Relaxed structures: F-43m HfPdSn(110) on P42/mnm TiO2(110)

2 cells of HfPdSn(110) on 3 of TiO2(110), with [001] along [1-10]; the film is strained by +3.0% and −0.4% in the plane and −1.0% along its normal. The learned potential PET-MAD placed the film on the substrate, for up to three pairs of terminations. DFT then relaxed up to 6 Å on each side of the interface, with the rest of the substrate held and the rest of the film rigid, and the same atoms of each slab alone.

The interface (20 Hf, 72 O, 20 Pd, 20 Sn and 36 Ti atoms), relaxed in r2SCAN+rVV10:
168
Lattice="0 6.4877 0 -8.8722 0 0 0 0 53.76" pbc="T T F"
O -8.862 6.484 6.599
O -5.905 6.484 6.599
O -2.947 6.484 6.599
Ti -7.375 0.003 7.661
Ti -4.418 0.003 7.661
Ti -1.461 0.003 7.661
O -7.389 2.026 7.727
O -4.431 2.026 7.727
O -1.474 2.026 7.727
O -7.388 4.46 7.733
O -4.43 4.46 7.733
O -1.473 4.46 7.733
Ti -8.869 3.245 8.054
Ti -5.911 3.245 8.054
Ti -2.954 3.245 8.054
O -5.915 0.003 9.137
O -2.957 0.003 9.137
O 0 0.003 9.137
O -5.915 3.242 9.851
O -2.957 3.242 9.851
O 0 3.242 9.851
Ti -8.861 6.487 10.989
Ti -5.903 6.487 10.989
Ti -2.946 6.487 10.989
O -7.394 1.298 11.098
O -4.436 1.298 11.098
O -1.479 1.298 11.098
O -7.394 5.187 11.098
O -4.437 5.187 11.098
O -1.48 5.187 11.098
Ti -7.394 3.243 11.21
Ti -4.437 3.243 11.21
Ti -1.479 3.243 11.21
O -5.915 3.244 12.386
O -2.957 3.244 12.386
O 0 3.244 12.386
O -5.915 0 13.09
O -2.957 0 13.09
O 0 0 13.09
Ti -7.394 0 14.36
Ti -4.436 0 14.36
Ti -1.479 0 14.36
O -7.394 1.974 14.36
O -4.436 1.974 14.36
O -1.479 1.974 14.36
Ti -5.915 3.244 14.36
Ti -2.957 3.244 14.36
Ti 0 3.244 14.36
O -7.394 4.514 14.36
O -4.436 4.514 14.36
O -1.479 4.514 14.36
O -5.915 0 15.629
O -2.957 0 15.629
O 0 0 15.629
O -5.915 3.244 16.334
O -2.957 3.244 16.334
O 0 3.244 16.334
Ti -5.915 0 17.604
Ti -2.957 0 17.604
Ti 0 0 17.604
O -7.394 1.27 17.604
O -4.436 1.27 17.604
O -1.479 1.27 17.604
Ti -7.394 3.244 17.604
Ti -4.436 3.244 17.604
Ti -1.479 3.244 17.604
O -7.394 5.218 17.604
O -4.436 5.218 17.604
O -1.479 5.218 17.604
O -5.915 3.244 18.873
O -2.957 3.244 18.873
O 0 3.244 18.873
O -5.915 0 19.577
O -2.957 0 19.577
O 0 0 19.577
Ti -7.426 0.003 20.831
Ti -4.436 0 20.754
Ti -1.446 0.003 20.832
Ti -5.923 3.244 20.803
Ti -2.953 3.245 20.803
Ti -0.002 3.252 20.84
O -7.401 1.972 20.866
O -4.436 1.972 20.883
O -1.471 1.972 20.866
O -7.395 4.52 20.856
O -4.436 4.521 20.882
O -1.477 4.52 20.856
O -5.931 0.007 22.134
O -2.941 0.007 22.134
O 0 6.473 22.16
O -2.893 3.257 22.85
O -5.979 3.257 22.85
O 0 3.27 22.922
Ti -5.912 0.029 23.951
Ti -2.961 0.029 23.951
Ti -4.436 3.275 23.951
Ti 0 0.031 24.122
O -4.436 1.279 24.108
Ti -7.376 3.293 24.146
Ti -1.496 3.292 24.146
O -4.436 5.238 24.098
O -7.375 1.283 24.248
O -1.498 1.283 24.249
O -7.359 5.249 24.249
O -1.513 5.249 24.249
O -5.79 3.257 25.466
O -3.082 3.257 25.465
O 0 3.291 25.478
Hf -4.436 3.133 26.962
Sn 0 6.29 27.102
Sn -4.436 6.392 27.147
Pd -6.637 1.407 27.284
Pd -2.235 1.407 27.284
Hf 0 2.874 27.368
Pd -4.436 4.719 29.326
Hf -6.674 6.329 29.329
Hf -2.198 6.329 29.329
Sn -6.605 3.113 29.385
Sn -2.266 3.113 29.385
Pd 0.001 4.697 29.371
Sn -4.436 6.337 31.548
Pd -6.653 1.468 31.563
Pd -2.218 1.468 31.563
Hf -4.436 3.091 31.555
Hf 0.001 3.078 31.56
Sn 0.001 6.342 31.565
Sn -6.654 3.094 33.76
Sn -2.218 3.094 33.76
Pd -4.435 4.711 33.76
Pd 0.001 4.711 33.76
Hf -6.653 6.332 33.76
Hf -2.217 6.332 33.76
Pd -6.653 1.468 35.965
Pd -2.217 1.468 35.965
Hf -4.435 3.088 35.965
Hf 0.001 3.088 35.965
Sn -4.436 6.338 35.965
Sn 0.001 6.338 35.965
Sn -6.654 3.094 38.169
Sn -2.218 3.094 38.169
Pd -4.435 4.711 38.169
Pd 0.001 4.711 38.169
Hf -6.653 6.332 38.169
Hf -2.217 6.332 38.169
Pd -6.653 1.468 40.374
Pd -2.217 1.468 40.374
Hf -4.435 3.088 40.374
Hf 0.001 3.088 40.374
Sn -4.436 6.338 40.374
Sn 0.001 6.338 40.374
Sn -6.654 3.094 42.579
Sn -2.218 3.094 42.579
Pd -4.435 4.711 42.579
Pd 0.001 4.711 42.579
Hf -6.653 6.332 42.579
Hf -2.217 6.332 42.579
Pd -6.654 1.473 44.759
Pd -2.218 1.473 44.759
Hf -8.869 3.088 44.83
Hf -4.433 3.088 44.83
Sn -4.436 6.352 44.778
Sn 0 6.352 44.778
Pd -4.436 4.704 46.894
Pd 0 4.704 46.894
Hf -6.65 6.305 46.879
Hf -2.214 6.305 46.879
Sn -6.653 3.012 47.171
Sn -2.217 3.012 47.171

The strained slab of F-43m HfPdSn(110) alone (20 Hf, 20 Pd and 20 Sn atoms), relaxed in r2SCAN+rVV10:
60
Lattice="0 6.4877 0 -8.8722 0 0 0 0 33.6" pbc="T T F"
Sn -8.868 6.3 6.722
Sn -4.432 6.3 6.722
Pd -6.65 1.557 6.987
Pd -2.214 1.557 6.987
Hf -8.868 3.122 6.979
Hf -4.432 3.122 6.979
Hf -6.65 6.389 9.034
Hf -2.214 6.389 9.034
Sn -6.651 3.166 9.111
Sn -2.214 3.166 9.111
Pd -8.868 4.731 9.094
Pd -4.432 4.731 9.094
Pd -6.651 1.521 11.286
Pd -2.214 1.521 11.286
Hf -8.869 3.126 11.292
Hf -4.433 3.126 11.292
Sn -8.868 6.39 11.275
Sn -4.432 6.39 11.275
Sn -6.651 3.145 13.486
Sn -2.215 3.145 13.486
Pd -8.868 4.762 13.486
Pd -4.432 4.762 13.486
Hf -6.65 6.383 13.486
Hf -2.214 6.383 13.486
Pd -6.65 1.518 15.691
Pd -2.214 1.518 15.691
Hf -8.868 3.139 15.691
Hf -4.432 3.139 15.691
Sn -8.869 6.389 15.691
Sn -4.433 6.389 15.691
Sn -6.651 3.145 17.896
Sn -2.215 3.145 17.896
Pd -8.868 4.762 17.895
Pd -4.432 4.762 17.895
Hf -6.65 6.383 17.895
Hf -2.214 6.383 17.895
Pd -6.65 1.518 20.1
Pd -2.214 1.518 20.1
Hf -8.868 3.139 20.1
Hf -4.432 3.139 20.1
Sn -8.869 6.389 20.1
Sn -4.433 6.389 20.1
Sn -6.651 3.145 22.305
Sn -2.215 3.145 22.305
Pd -8.868 4.762 22.305
Pd -4.432 4.762 22.305
Hf -6.65 6.383 22.305
Hf -2.214 6.383 22.305
Pd -6.651 1.524 24.485
Pd -2.215 1.524 24.485
Sn -8.869 6.403 24.504
Sn -4.433 6.403 24.504
Hf -8.866 3.139 24.556
Hf -4.43 3.139 24.556
Pd -8.869 4.755 26.62
Pd -4.433 4.755 26.62
Hf -6.647 6.356 26.605
Hf -2.211 6.356 26.605
Sn -6.65 3.062 26.897
Sn -2.214 3.062 26.897
